Relaxed point defects in AuTaNb2O8 (C2/c)

Each is one defect in a periodic cell, named by the atoms that it adds and removes. Nearby atoms may have rearranged, and its site needn't be the most stable one. Unless it was free, the lattice is the bulk crystal's, which may come from another functional.

One O vacancy (Au8Nb16O63Ta8, charge +2), loosely relaxed in r2SCAN:
95
Lattice="-0.2001 5.8562 10.0765 -0.2001 -5.8562 10.0765 11.3404 2.9281 -4.5461" pbc="T T T"
O 10.28 3.59 -1.697
O 7.609 3.459 -0.212
O 7.969 0.574 -0.036
O 10.202 2.277 0.816
O 10.014 5.082 0.83
Nb 8.665 1.09 1.623
Ta 11.21 3.964 1.742
O 1.063 -0.643 2.121
O 7.507 2.247 2.404
O 7.908 -0.549 2.475
O 7.885 5.171 2.538
Au 5.648 1.593 2.738
O 3.791 0.941 3.119
O 9.996 0.766 3.295
O 9.988 6.577 3.321
O 10.128 3.582 3.359
Ta -0.07 -1.045 3.727
Nb 2.491 1.852 3.971
Nb 8.565 -1.023 4.171
Ta 11.137 1.9 4.232
Nb 8.606 4.749 4.238
Ta 11.152 7.728 4.192
O 1.11 -2.175 4.645
O 1.018 0.646 4.662
O 7.306 -2.122 4.842
O 7.887 0.619 5.025
O 7.885 6.425 5.006
O 7.454 3.614 5.057
Au 5.468 -1.399 5.228
Au 5.622 4.359 5.491
O 3.627 -0.636 5.56
O 3.264 2.369 5.56
O 3.761 5.113 5.704
O 9.952 -0.786 5.831
O 9.955 5.096 5.85
O 10.071 2.269 5.864
O 10.079 8.151 5.858
Nb 2.452 -1.809 6.268
Nb 2.463 4.047 6.366
Ta 11.052 -1.984 6.696
Nb 8.535 6.884 6.716
Nb 8.515 1.05 6.758
Ta 11.113 3.951 6.764
O 1.06 -3.693 7.186
O 0.931 -0.634 7.158
O 1.064 2.19 7.152
O 7.317 -3.672 7.343
O 7.831 -0.61 7.531
O 7.323 2.194 7.481
O 7.81 5.241 7.546
Au 5.47 1.492 7.823
O 3.112 -2.286 7.958
O 3.113 3.555 8.036
O 3.63 0.752 8.204
O 9.894 6.628 8.349
O 9.919 0.793 8.361
O 10.018 3.563 8.402
Nb 2.397 -3.93 8.796
Nb 2.368 1.868 8.842
Nb 8.479 4.751 9.242
Nb 8.454 -1.164 9.255
Ta 11.045 1.903 9.321
O 0.945 -5.164 9.693
O 0.99 -2.175 9.679
O 0.893 0.645 9.688
O 1 3.72 9.691
O 7.269 3.64 9.977
O 7.668 0.484 10.093
Au 5.422 4.379 10.311
O 3.201 -3.247 10.456
O 3.051 2.327 10.531
O 3.591 5.146 10.667
O 9.942 2.251 10.922
O 9.834 5.09 10.876
Nb 2.363 4.01 11.342
Nb 2.028 -2.19 11.515
Nb 8.426 0.994 11.713
Ta 11.001 3.982 11.813
O 1.004 -3.674 12.199
O 0.829 -0.658 12.189
O 0.93 2.166 12.231
O 7.135 2.003 12.467
Au 5.291 -1.454 12.757
Au 5.272 1.349 12.802
O 3.091 -2.253 13.031
O 3.036 3.505 13.03
O 3.403 0.681 13.101
O 9.909 3.569 13.432
Nb 2.26 1.877 13.871
O 0.981 -2.183 14.686
O 0.771 0.643 14.739
O 2.971 2.36 15.54
O 0.726 -0.64 17.227
Au 5.273 1.475 17.77
O 3.421 0.814 18.186

One O vacancy (Au8Nb16O63Ta8, charge +1, atomic moments summing to 0.9 μB), loosely relaxed in r2SCAN:
95
Lattice="-0.2001 5.8562 10.0765 -0.2001 -5.8562 10.0765 11.3404 2.9281 -4.5461" pbc="T T T"
O 10.292 3.588 -1.699
O 7.636 3.465 -0.197
O 7.966 0.587 -0.022
O 10.209 2.273 0.823
O 10.028 5.083 0.831
Nb 8.674 1.087 1.637
O 1.073 -0.639 2.124
O 7.514 2.245 2.411
O 7.916 -0.551 2.487
O 7.9 5.188 2.53
Au 5.655 1.582 2.747
O 3.796 0.93 3.127
O 10.002 0.767 3.309
O 9.977 6.604 3.323
O 10.131 3.585 3.36
Ta -0.065 -1.041 3.727
Nb 2.479 1.868 3.924
Nb 8.583 -1.034 4.181
Nb 8.62 4.771 4.23
Ta 11.152 7.742 4.227
Ta 11.149 1.898 4.25
O 1.113 -2.178 4.64
O 1.017 0.649 4.657
O 7.327 -2.14 4.848
O 7.887 0.614 5.025
O 7.433 3.653 5.019
O 7.88 6.441 5.01
Au 5.486 -1.426 5.237
Au 5.591 4.378 5.424
O 3.224 2.361 5.545
O 3.64 -0.691 5.581
O 3.726 5.106 5.668
O 9.963 -0.776 5.83
O 9.952 5.108 5.849
O 10.059 2.281 5.867
O 10.077 8.154 5.872
Nb 2.444 -1.839 6.303
Ta -0.124 1.031 6.286
Nb 2.442 4.04 6.359
Nb 8.543 6.911 6.709
Nb 8.524 1.043 6.751
Ta 11.107 3.962 6.785
O 1.057 -3.683 7.182
O 0.936 -0.635 7.169
O 1.057 2.185 7.164
O 7.31 -3.67 7.354
O 7.836 -0.618 7.53
O 7.315 2.18 7.461
O 7.815 5.26 7.55
Au 5.464 1.48 7.818
O 3.13 -2.301 7.972
O 3.112 3.544 8.028
O 3.625 0.746 8.21
O 9.918 0.788 8.353
O 9.995 3.586 8.408
O 9.89 6.634 8.357
Nb 2.439 -3.971 8.837
Nb 2.365 1.869 8.845
Nb 8.476 4.77 9.244
Nb 8.477 -1.161 9.25
Ta 11.047 1.903 9.31
O 0.902 -5.21 9.663
O 1 -2.16 9.694
O 0.889 0.652 9.7
O 1.001 3.7 9.691
O 7.271 3.639 9.967
O 7.688 0.486 10.087
Au 5.426 4.376 10.3
O 3.166 -3.407 10.477
O 3.052 2.318 10.536
O 3.59 5.116 10.667
O 9.932 2.261 10.91
O 9.834 5.098 10.883
Ta -0.223 -4.85 11.265
Nb 2.353 3.998 11.354
Nb 2.123 -2.049 11.49
Nb 8.431 1.012 11.712
Ta 11.007 3.988 11.824
O 1.039 -3.657 12.16
O 0.798 -0.588 12.218
O 0.916 2.204 12.233
O 7.113 2.008 12.445
Au 5.253 -1.467 12.678
Au 5.252 1.332 12.768
O 3.043 3.496 13.033
O 3.079 -2.251 13.076
O 3.373 0.675 13.062
O 9.894 3.574 13.426
Nb 2.248 1.872 13.875
O 0.951 -2.182 14.711
O 0.765 0.649 14.741
O 2.971 2.337 15.536
O 0.714 -0.642 17.23
Au 5.27 1.461 17.788
O 3.432 0.749 18.183

One Ta vacancy (Au8Nb16O64Ta7, charge -5), loosely relaxed in r2SCAN:
95
Lattice="-0.2001 5.8562 10.0765 -0.2001 -5.8562 10.0765 11.3404 2.9281 -4.5461" pbc="T T T"
O 10.13 3.495 -1.363
Ta 11.263 1.995 -0.906
O 8.003 0.61 -0.018
O 10.048 5.12 0.898
O 10.227 2.224 0.968
Nb 8.674 1.069 1.7
Ta 11.193 3.926 1.741
O 1.152 -0.767 2.213
O 7.458 2.239 2.372
O 7.989 -0.557 2.501
O 7.915 5.262 2.53
Au 5.612 1.502 2.728
O 3.763 0.799 3.089
O 10.008 0.787 3.343
O 10.102 3.576 3.407
O 9.988 6.66 3.368
Nb 2.445 1.865 3.766
Nb 8.625 4.817 4.197
Nb 8.654 -1.059 4.281
O 1.102 -2.127 4.681
O 1.021 0.64 4.734
O 7.711 0.656 4.934
O 7.356 3.734 4.91
O 7.36 -2.156 4.952
O 7.818 6.425 5.068
Au 5.511 -1.461 5.299
Au 5.498 4.408 5.297
O 3.103 2.368 5.549
O 3.66 -0.757 5.635
O 9.781 -0.573 5.73
O 3.66 5.145 5.683
O 9.95 8.015 5.839
O 10.058 2.31 5.9
O 9.934 5.097 5.883
Nb 2.386 -1.846 6.335
Nb 2.422 3.991 6.35
Nb 8.604 0.938 6.565
Nb 8.55 6.938 6.729
Ta 11.112 3.974 6.793
O 1.039 -3.664 7.154
O 1.02 2.124 7.246
O 0.957 -0.638 7.264
O 7.317 -3.656 7.447
O 7.316 1.98 7.385
O 7.808 -0.643 7.532
O 7.831 5.235 7.567
Au 5.468 -4.344 7.8
Au 5.47 1.392 7.822
O 3.08 -2.326 8
O 3.088 3.536 8.068
O 3.602 0.756 8.195
O 9.872 0.734 8.408
O 10.009 3.573 8.402
O 9.899 6.587 8.371
Ta -0.157 -1.066 8.848
Nb 2.34 -3.994 8.934
Nb 2.358 1.877 8.877
Ta -0.17 4.92 8.955
Nb 8.553 -1.07 9.191
Ta 11.043 1.859 9.284
Nb 8.527 4.806 9.254
O 0.969 -5.29 9.411
O 1.016 -2.194 9.718
O 0.871 0.646 9.729
O 0.997 3.659 9.755
O 7.263 -2.109 9.948
O 7.28 3.684 9.944
O 7.809 0.6 10.125
Au 5.411 -1.467 10.33
Au 5.432 4.377 10.309
O 3.088 -3.562 10.587
O 3.057 2.301 10.568
O 3.6 5.103 10.676
O 3.55 -0.92 10.754
O 9.93 2.289 10.867
O 9.869 5.052 10.879
Nb 2.345 4.005 11.397
Nb 2.28 -1.986 11.562
Nb 8.5 1.076 11.791
O 0.821 -0.619 12.229
O 0.948 2.174 12.245
O 1.114 -3.51 12.396
O 7.206 2.148 12.485
Au 5.36 1.444 12.838
O 3.075 3.492 13.058
O 3.176 -2.27 13.192
O 3.5 0.785 13.222
O 9.872 3.568 13.394
Nb 2.253 1.894 13.936
O 0.783 0.648 14.719
O 0.884 -2.141 14.783
O 2.973 2.336 15.599
Ta -0.303 0.997 16.386
O 0.669 -0.701 17.155
O 3.432 0.821 18.244

One Nb vacancy (Au8Nb15O64Ta8, charge -5), loosely relaxed in r2SCAN:
95
Lattice="-0.2001 5.8562 10.0765 -0.2001 -5.8562 10.0765 11.3404 2.9281 -4.5461" pbc="T T T"
O 10.119 3.56 -1.644
O 7.917 0.6 0.045
O 9.941 5.038 0.829
O 10.076 2.175 0.868
Nb 8.606 1.053 1.731
Ta 11.209 3.935 1.737
O 0.961 -0.67 2.172
O 7.52 2.33 2.416
O 7.897 -0.63 2.567
O 7.907 5.295 2.566
Au 5.682 1.544 2.689
O 3.841 0.882 3.065
O 9.929 0.74 3.361
O 10.061 3.56 3.381
O 9.98 6.625 3.405
Nb 2.75 2.335 3.502
Ta -0.055 -1.045 3.831
Nb 8.648 -1.083 4.231
Nb 8.631 4.767 4.23
Ta 11.153 1.84 4.298
O 1.068 -2.245 4.691
O 0.855 0.526 4.706
O 7.455 -2.253 4.926
O 7.371 3.703 4.963
O 7.866 0.555 5.07
O 7.871 6.442 5.068
Au 5.565 -1.636 5.186
O 3.107 2.284 5.439
O 3.71 -1.009 5.509
Au 5.527 4.324 5.494
O 9.921 -0.765 5.925
O 10.031 2.234 5.909
O 9.917 5.046 5.892
O 10.022 8.152 5.898
O 3.689 4.955 5.968
Nb 2.417 -1.897 6.417
Nb 2.466 3.704 6.546
Nb 8.57 6.931 6.738
Nb 8.554 1.038 6.759
O 1.052 -3.632 7.083
O 0.901 2.241 7.1
O 0.897 -0.643 7.211
O 7.326 -3.673 7.438
Au 5.382 1.4 7.422
O 7.27 2.143 7.4
O 7.781 -0.612 7.58
O 3.544 0.618 7.586
O 7.78 5.28 7.573
Au 5.45 -4.314 7.81
O 3.137 -2.267 8.065
O 3.12 3.11 8.17
O 9.847 0.754 8.407
O 9.923 3.612 8.421
O 9.832 6.612 8.43
Ta -0.149 4.839 8.833
Nb 2.43 -3.862 9.202
Nb 2.774 1.176 9.174
Nb 8.428 -1.104 9.278
Nb 8.486 4.817 9.25
O 0.92 -2.334 9.505
O 0.87 0.586 9.713
O 0.881 -5.194 9.795
O 0.95 3.761 9.833
O 7.194 3.746 9.937
O 7.113 -2.152 9.952
Au 5.3 -1.225 10.064
O 3.64 -0.132 10.134
O 7.75 0.604 10.093
Au 5.367 4.504 10.312
O 3.28 -3.528 10.694
O 3.151 2.414 10.651
O 3.516 5.215 10.676
O 9.804 5.025 10.932
O 9.972 2.23 10.951
Nb 2.359 3.984 11.346
Ta -0.221 -4.827 11.413
Ta -0.203 0.988 11.393
Nb 8.498 1.046 11.762
O 0.913 -3.714 12.309
O 0.712 -0.54 12.28
O 0.919 2.19 12.252
O 7.307 2.226 12.458
Au 5.447 1.568 12.848
O 2.952 3.57 13.107
O 3.405 -2.056 13.155
O 3.611 0.877 13.224
O 9.952 3.603 13.49
Ta -0.227 -1.057 13.833
Nb 2.289 1.89 13.922
O 0.944 -2.167 14.71
O 0.769 0.641 14.738
O 2.956 2.279 15.611
Ta -0.271 1.02 16.379
O 0.74 -0.668 17.307
O 3.402 0.949 18.296

One Au vacancy (Au7Nb16O64Ta8, charge -1), loosely relaxed in r2SCAN:
95
Lattice="-0.2001 5.8562 10.0765 -0.2001 -5.8562 10.0765 11.3404 2.9281 -4.5461" pbc="T T T"
O 10.229 3.555 -1.677
O 7.645 3.466 -0.15
O 7.966 0.58 0.01
O 10.029 5.084 0.847
O 10.189 2.265 0.866
Nb 8.65 1.083 1.684
O 1.034 -0.662 2.142
O 7.942 -0.595 2.517
O 7.408 2.136 2.453
O 7.92 5.249 2.546
Au 5.567 1.418 2.817
O 3.705 0.725 3.125
O 9.997 0.763 3.345
O 10.106 3.565 3.366
O 9.993 6.611 3.355
Ta -0.074 -1.029 3.77
Nb 2.515 1.906 3.798
Nb 8.606 -1.059 4.211
Nb 8.609 4.771 4.216
Ta 11.152 1.893 4.281
Ta 11.164 7.742 4.262
O 1.108 -2.164 4.681
O 0.984 0.657 4.668
O 7.372 -2.176 4.909
O 7.362 3.685 4.936
O 7.889 0.593 5.042
O 7.882 6.442 5.039
Au 5.523 -1.466 5.255
Au 5.518 4.394 5.315
O 3.154 2.333 5.525
O 3.68 -0.756 5.631
O 3.668 5.103 5.66
O 9.952 -0.768 5.868
O 10.059 2.268 5.899
O 9.935 5.089 5.886
O 10.065 8.132 5.886
Nb 2.434 -1.845 6.35
Ta -0.11 1.032 6.286
Nb 2.436 3.984 6.357
Nb 8.562 6.909 6.723
Nb 8.527 1.02 6.768
O 1.05 -3.686 7.213
O 0.936 -0.639 7.201
O 1.046 2.162 7.222
O 7.292 -3.72 7.392
O 7.34 2.204 7.441
O 7.811 -0.619 7.567
O 7.827 5.251 7.57
Au 5.478 1.511 7.748
O 3.12 -2.323 8.021
O 3.637 0.792 8.113
O 3.099 3.521 8.051
O 9.891 0.781 8.386
O 10.008 3.587 8.425
O 9.892 6.614 8.401
Nb 2.41 -3.972 8.895
Nb 2.393 1.842 8.884
Nb 8.465 -1.146 9.296
Ta 11.059 1.894 9.31
Nb 8.495 4.781 9.258
O 0.905 -5.207 9.713
O 1.012 -2.159 9.72
O 0.854 0.659 9.701
O 0.999 3.689 9.73
O 7.266 3.664 9.969
O 7.684 0.516 10.119
Au 5.422 4.391 10.322
O 3.16 -3.445 10.524
O 3.077 2.345 10.557
O 3.395 -0.538 10.717
O 3.577 5.117 10.675
O 9.938 2.275 10.931
O 9.844 5.092 10.914
Ta -0.217 -4.825 11.334
Nb 2.377 -1.785 11.348
Ta -0.225 1.027 11.344
Nb 2.348 4.001 11.386
Nb 8.431 1.042 11.75
O 0.813 -0.63 12.243
O 0.95 2.167 12.243
O 0.952 -3.713 12.258
O 7.241 2.177 12.492
Au 5.392 1.499 12.889
O 3.032 -2.311 13.076
O 3.016 3.53 13.073
O 3.55 0.789 13.252
O 9.921 3.575 13.461
Nb 2.28 1.873 13.921
O 0.89 -2.163 14.775
O 0.778 0.649 14.758
O 2.961 2.34 15.605
Ta -0.322 1.039 16.382
O 0.721 -0.651 17.26
Au 5.249 1.426 17.83
O 3.401 0.749 18.228

One interstitial O atom (Au8Nb16O65Ta8, charge -2), loosely relaxed in r2SCAN:
97
Lattice="-0.2001 5.8562 10.0765 -0.2001 -5.8562 10.0765 11.3404 2.9281 -4.5461" pbc="T T T"
O 7.482 2.138 -2.64
O 10.16 3.595 -1.636
Ta 11.23 1.901 -0.762
O 7.953 0.618 0.06
O 10.185 2.287 0.867
O 10.049 5.099 0.853
Nb 8.687 1.101 1.722
O 0.785 -0.701 2.051
O 7.774 2.584 2.27
O 7.924 5.302 2.537
O 7.938 -0.538 2.563
O 2.995 0.08 2.592
O 3.166 2.91 3.142
Au 6.15 1.876 3.191
O 10.032 0.821 3.367
O 10.184 3.614 3.402
O 9.978 6.637 3.362
Nb 3.114 1.14 4.095
Nb 8.678 4.787 4.175
Nb 8.533 -1.127 4.259
O 4.957 0.797 4.394
O 1.068 -2.185 4.651
Au 5.789 -1.077 4.741
O 1.016 0.627 4.666
O 7.365 -2.379 4.898
O 7.918 0.64 5.039
O 7.497 3.653 4.956
O 7.851 6.397 5.047
Au 5.602 4.301 5.243
O 3.26 -0.545 5.508
O 3.758 5.011 5.582
O 3.065 2.285 5.734
O 9.83 -0.79 5.844
O 9.956 8.137 5.81
O 10.115 2.287 5.934
O 9.966 5.123 5.898
Nb 2.385 -1.893 6.335
Ta -0.046 1.069 6.275
Nb 2.466 3.953 6.305
Nb 8.582 1.091 6.737
Nb 8.534 6.918 6.707
Ta 11.039 -1.91 6.783
O 1.025 -3.598 7.193
O 0.934 -0.625 7.198
O 0.996 2.214 7.294
O 7.334 2.192 7.433
O 7.811 -0.549 7.57
O 7.809 5.248 7.573
Au 5.485 1.572 7.916
O 3.134 -2.282 8.009
O 3.052 3.624 8.092
O 3.664 0.841 8.341
O 9.865 0.786 8.438
O 10.008 3.602 8.427
O 9.815 6.625 8.429
Ta -0.116 -1.007 8.837
Ta -0.157 4.843 8.809
Nb 2.357 -3.936 8.88
Nb 2.411 1.995 8.974
Nb 8.517 -1.015 9.257
Ta 11.047 1.937 9.346
Nb 8.508 4.828 9.257
O 0.831 -5.181 9.692
O 1.076 -2.123 9.74
O 0.91 0.692 9.752
O 1.01 3.793 9.817
O 7.273 -2.136 9.901
O 7.323 3.65 9.953
O 7.756 0.626 10.115
Au 5.443 4.325 10.129
O 3.611 5.079 10.364
Au 5.456 -1.594 10.507
O 3.048 -3.627 10.566
O 3.06 2.476 10.64
O 9.836 5.135 10.926
O 9.907 2.349 10.951
O 3.637 -1.088 11.075
Ta -0.204 1.048 11.345
Nb 2.402 4.287 11.452
Nb 2.264 -2.115 11.668
Nb 8.439 1.115 11.789
Ta 11.01 3.995 11.842
O 0.753 -3.568 12.03
O 0.871 -0.668 12.303
O 0.937 2.151 12.304
O 7.168 2.191 12.485
Au 5.35 1.406 12.861
O 3.083 3.445 13.043
O 3.513 0.659 13.244
O 9.875 3.61 13.445
Nb 2.324 1.87 13.865
O 0.771 0.705 14.773
O 0.831 -2.039 14.88
O 3.012 2.393 15.567
O 0.699 -0.583 17.277
Au 5.23 1.451 17.845
O 3.356 0.83 18.159

One interstitial Ta atom (Au8Nb16O64Ta9, charge +5), loosely relaxed in r2SCAN:
97
Lattice="-0.2001 5.8562 10.0765 -0.2001 -5.8562 10.0765 11.3404 2.9281 -4.5461" pbc="T T T"
O 10.172 3.623 -1.64
O 7.949 0.627 0.029
O 7.481 3.648 0.033
O 10.014 5.103 0.836
O 10.188 2.313 0.868
Nb 8.669 1.152 1.659
O 1.016 -0.566 2.141
O 7.374 2.138 2.413
O 7.915 5.336 2.536
O 7.87 -0.567 2.559
Au 5.514 1.484 2.785
O 3.691 0.723 3.18
O 9.962 6.68 3.346
O 10.121 3.572 3.354
O 9.856 0.731 3.518
Ta -0.008 -0.999 3.796
Nb 2.498 1.934 3.786
Nb 8.682 -1.067 4.084
Nb 8.634 4.842 4.208
Ta 11.162 7.763 4.294
O 1.246 -2.043 4.729
O 0.992 0.705 4.671
O 7.352 3.795 4.914
O 7.222 -2.029 5.009
O 7.917 6.532 5.09
O 7.472 0.484 5.219
Au 5.471 4.405 5.266
O 3.138 2.366 5.505
O 10.016 2.355 5.844
O 4.465 -0.958 5.917
O 9.774 -0.653 5.935
O 9.959 5.149 5.871
O 10.04 8.2 5.899
Ta 6.366 -0.78 6.121
Nb 2.72 -1.747 6.312
Ta -0.094 1.077 6.286
Nb 2.413 4.009 6.365
Nb 8.787 1.163 6.728
Ta 11.058 -1.839 6.812
Nb 8.579 6.96 6.813
O 1.02 -3.659 7.228
O 0.983 -0.638 7.158
O 1.043 2.205 7.239
O 7.381 2.077 7.39
O 7.388 -3.545 7.523
O 7.548 -0.72 7.589
O 7.835 5.32 7.593
Au 5.504 1.5 7.722
Au 5.547 -4.258 7.936
O 3.076 -2.259 8.005
O 3.127 3.538 8.044
O 3.656 0.825 8.077
O 9.821 0.756 8.369
O 9.992 3.597 8.383
O 9.932 6.654 8.433
Ta -0.12 -0.998 8.719
Nb 2.32 -3.975 8.896
Nb 2.402 1.89 8.876
Ta 11.053 1.937 9.304
Nb 8.504 4.804 9.283
Nb 8.48 -1.104 9.381
O 0.804 -5.147 9.712
O 0.974 -2.125 9.713
O 0.875 0.647 9.711
O 1.002 3.717 9.738
O 7.234 3.709 9.931
O 7.771 0.584 10.061
Au 5.399 4.462 10.29
Au 5.424 -1.464 10.417
O 3.031 -3.445 10.537
O 3.073 2.397 10.548
O 3.585 -0.679 10.635
O 3.556 5.21 10.63
O 9.942 2.331 10.907
O 9.818 5.152 10.965
Ta -0.203 1.108 11.337
Nb 2.34 -1.766 11.361
Nb 2.359 4.09 11.358
Nb 8.425 1.12 11.773
O 0.903 -3.646 12.238
O 0.775 -0.617 12.206
O 0.943 2.237 12.283
O 7.158 2.231 12.436
Au 5.294 1.497 12.645
O 3.002 -2.265 13.045
O 3.434 0.82 13.055
O 3.038 3.583 13.055
O 9.85 3.607 13.431
Nb 2.285 1.957 13.855
O 0.779 0.708 14.711
O 0.862 -2.109 14.77
Au 5.352 1.319 15.328
O 3.054 2.44 15.608
O 3.419 -0.724 15.706
Ta -0.282 1.072 16.332
O 0.708 -0.598 17.288
O 3.481 0.925 18.275

One interstitial Ta atom (Au8Nb16O64Ta9, charge +4, atomic moments summing to 0.9 μB), loosely relaxed in r2SCAN:
97
Lattice="-0.2001 5.8562 10.0765 -0.2001 -5.8562 10.0765 11.3404 2.9281 -4.5461" pbc="T T T"
O 10.183 3.614 -1.643
O 7.955 0.636 0.029
O 7.473 3.659 0.03
O 10.013 5.107 0.835
O 10.189 2.311 0.87
Nb 8.665 1.157 1.668
O 1.023 -0.57 2.145
O 7.374 2.152 2.422
O 7.874 -0.555 2.547
O 7.908 5.34 2.546
Au 5.517 1.485 2.798
O 3.694 0.721 3.187
O 10.107 3.591 3.36
O 9.96 6.688 3.351
O 9.861 0.749 3.507
Ta -0.002 -1.003 3.803
Nb 2.494 1.927 3.792
Nb 8.682 -1.055 4.087
Nb 8.628 4.851 4.214
Ta 11.162 7.774 4.29
O 1.243 -2.06 4.723
O 0.988 0.706 4.672
O 7.353 3.796 4.926
O 7.234 -2.017 4.974
O 7.907 6.543 5.095
O 7.505 0.479 5.218
Au 5.473 4.418 5.267
O 3.137 2.367 5.506
O 10.003 2.362 5.848
O 4.476 -1.024 5.932
O 9.793 -0.663 5.94
O 9.953 5.159 5.879
O 10.044 8.199 5.9
Ta 6.346 -0.795 6.118
Nb 2.696 -1.794 6.325
Ta -0.103 1.082 6.29
Nb 2.409 4.012 6.362
Nb 8.77 1.162 6.72
Ta 11.063 -1.84 6.816
Nb 8.585 6.965 6.816
O 1.043 -3.65 7.21
O 0.962 -0.614 7.175
O 1.037 2.219 7.233
O 7.375 2.079 7.406
O 7.397 -3.548 7.533
O 7.566 -0.723 7.586
O 7.835 5.324 7.596
Au 5.498 1.49 7.716
Au 5.552 -4.261 7.948
O 3.082 -2.265 8.042
O 3.128 3.541 8.038
O 3.648 0.827 8.075
O 9.818 0.759 8.37
O 9.989 3.604 8.392
O 9.936 6.653 8.433
Ta -0.123 -0.982 8.727
Nb 2.336 -3.966 8.895
Nb 2.395 1.891 8.87
Ta 11.044 1.936 9.307
Nb 8.507 4.813 9.286
Nb 8.469 -1.1 9.359
O 0.809 -5.142 9.71
O 0.963 -2.118 9.725
O 0.866 0.661 9.716
O 1.001 3.723 9.731
O 7.24 3.716 9.938
O 7.76 0.594 10.072
Au 5.402 4.463 10.293
Au 5.416 -1.458 10.402
O 3.074 2.394 10.538
O 3.024 -3.452 10.554
O 3.57 -0.695 10.62
O 3.559 5.203 10.634
O 9.938 2.337 10.911
O 9.826 5.156 10.959
Ta -0.206 1.116 11.346
Nb 2.329 -1.771 11.369
Nb 2.357 4.084 11.361
Nb 8.416 1.126 11.768
O 0.906 -3.642 12.246
O 0.765 -0.615 12.205
O 0.949 2.24 12.272
O 7.143 2.229 12.431
Au 5.278 1.475 12.621
O 3.422 0.753 13.025
O 3.053 3.572 13.038
O 3 -2.27 13.052
O 9.865 3.619 13.429
Nb 2.322 1.925 13.852
O 0.777 0.699 14.705
O 0.858 -2.11 14.769
Au 5.349 1.354 15.317
O 3.106 2.403 15.563
O 3.417 -0.722 15.7
Ta -0.272 1.079 16.327
O 0.713 -0.593 17.283
O 3.486 0.909 18.282

One interstitial Nb atom (Au8Nb17O64Ta8, charge +5), loosely relaxed in r2SCAN:
97
Lattice="-0.2001 5.8562 10.0765 -0.2001 -5.8562 10.0765 11.3404 2.9281 -4.5461" pbc="T T T"
O 10.171 3.623 -1.639
O 7.951 0.625 0.028
O 7.48 3.651 0.036
O 10.015 5.102 0.836
O 10.188 2.312 0.867
Nb 8.673 1.149 1.658
O 1.015 -0.566 2.142
O 7.378 2.133 2.415
O 7.915 5.339 2.536
O 7.872 -0.569 2.557
Au 5.518 1.482 2.787
O 3.691 0.727 3.178
O 9.963 6.681 3.346
O 10.12 3.571 3.354
O 9.86 0.729 3.514
Ta -0.008 -1.001 3.796
Nb 2.497 1.933 3.789
Nb 8.676 -1.069 4.086
Nb 8.635 4.843 4.207
Ta 11.161 7.766 4.294
O 1.238 -2.054 4.728
O 0.991 0.701 4.672
O 7.349 3.8 4.911
O 7.209 -2.041 4.99
O 7.919 6.534 5.089
O 7.492 0.478 5.207
Au 5.468 4.407 5.264
O 3.138 2.367 5.506
O 10.016 2.351 5.844
O 4.432 -0.952 5.914
O 9.773 -0.66 5.937
O 9.958 5.148 5.871
O 10.04 8.2 5.899
Nb 6.343 -0.79 6.119
Nb 2.698 -1.767 6.321
Ta -0.094 1.076 6.286
Nb 2.412 4.011 6.362
Nb 8.783 1.158 6.724
Ta 11.058 -1.84 6.814
Nb 8.58 6.958 6.815
O 1.034 -3.648 7.215
O 0.981 -0.642 7.159
O 1.041 2.204 7.238
O 7.382 2.081 7.379
O 7.394 -3.542 7.525
O 7.545 -0.713 7.594
O 7.834 5.319 7.594
Au 5.503 1.515 7.721
Au 5.552 -4.256 7.934
O 3.081 -2.261 8.016
O 3.121 3.544 8.043
O 3.659 0.837 8.083
O 9.82 0.756 8.368
O 9.993 3.597 8.385
O 9.933 6.654 8.43
Ta -0.122 -1 8.722
Nb 2.324 -3.978 8.901
Nb 2.399 1.894 8.877
Ta 11.05 1.936 9.305
Nb 8.504 4.801 9.283
Nb 8.48 -1.103 9.382
O 0.805 -5.146 9.713
O 0.973 -2.128 9.714
O 0.874 0.647 9.711
O 1.002 3.72 9.738
O 7.236 3.703 9.931
O 7.772 0.585 10.063
Au 5.402 4.457 10.29
Au 5.423 -1.465 10.422
O 3.032 -3.449 10.541
O 3.072 2.399 10.55
O 3.582 -0.683 10.639
O 3.56 5.208 10.633
O 9.942 2.332 10.908
O 9.818 5.151 10.964
Ta -0.204 1.107 11.337
Nb 2.338 -1.769 11.364
Nb 2.36 4.09 11.359
Nb 8.426 1.124 11.772
O 0.902 -3.646 12.24
O 0.775 -0.617 12.206
O 0.944 2.235 12.281
O 7.166 2.241 12.439
Au 5.3 1.505 12.64
O 3.001 -2.265 13.048
O 3.442 0.826 13.054
O 3.035 3.585 13.057
O 9.857 3.614 13.433
Nb 2.286 1.954 13.854
O 0.78 0.707 14.712
O 0.86 -2.11 14.77
Au 5.372 1.322 15.322
O 3.055 2.432 15.606
O 3.417 -0.718 15.703
Ta -0.277 1.075 16.333
O 0.708 -0.592 17.288
O 3.486 0.925 18.277
